Relaxed surfaces of CNd5Se4 (I4/m)

Miller indices refer to the conventional cell with roughly a = 9.3 Å, c = 5.9 Å. A slab's termination, or an adsorbate's site, needn't be the most stable one. Unless it was free, the lattice is the bulk crystal's, which may come from another functional.

A (001) slab (3 C, 15 Nd and 12 Se atoms), relaxed in RPBE:
30
Lattice="9.3866 0 0 0 9.3866 0 0 0 21.457" pbc="T T F"
Se 5.622 1.861 7.575
Se 1.861 3.765 7.575
Se 7.526 5.622 7.575
Se 3.765 7.526 7.575
Nd 2.484 0.834 7.905
Nd 8.553 2.484 7.905
Nd 0.834 6.902 7.905
Nd 6.902 8.553 7.905
C 0 0 8.031
Nd 4.693 4.693 8.153
Nd 0 0 10.728
Se 2.875 0.851 10.728
Nd 5.582 2.175 10.728
Se 8.535 2.875 10.728
Nd 2.175 3.805 10.728
C 4.693 4.693 10.728
Nd 7.212 5.582 10.728
Se 0.851 6.512 10.728
Nd 3.805 7.212 10.728
Se 6.512 8.535 10.728
Nd 4.693 4.693 13.304
C 0 0 13.426
Nd 2.484 0.834 13.552
Nd 8.553 2.484 13.552
Nd 0.834 6.902 13.552
Nd 6.902 8.553 13.552
Se 5.622 1.861 13.882
Se 1.861 3.765 13.882
Se 7.526 5.622 13.882
Se 3.765 7.526 13.882

A (001) slab with N added as an adsorbate (3 C, 1 N, 15 Nd and 12 Se atoms), relaxed in RPBE with the first 20 atoms held:
31
Lattice="9.3866 0 0 0 9.3866 0 0 0 21.457" pbc="T T F"
Se 5.622 1.861 6.325
Se 1.861 3.765 6.325
Se 7.526 5.622 6.325
Se 3.765 7.526 6.325
Nd 2.484 0.834 6.655
Nd 8.553 2.484 6.655
Nd 0.834 6.902 6.655
Nd 6.902 8.553 6.655
C 0 0 6.781
Nd 4.693 4.693 6.903
Nd 0 0 9.478
Se 2.875 0.851 9.478
Nd 5.582 2.175 9.478
Se 8.535 2.875 9.478
Nd 2.175 3.805 9.478
C 4.693 4.693 9.478
Nd 7.212 5.582 9.478
Se 0.851 6.512 9.478
Nd 3.805 7.212 9.478
Se 6.512 8.535 9.478
C 0 0 11.849
Nd 4.693 4.693 12.048
Nd 2.441 0.817 12.362
Nd 8.569 2.441 12.362
Nd 0.817 6.946 12.362
Nd 6.945 8.57 12.362
Se 5.594 1.847 12.605
Se 1.847 3.793 12.606
Se 7.539 5.594 12.606
Se 3.792 7.539 12.606
N -0.001 0 13.195
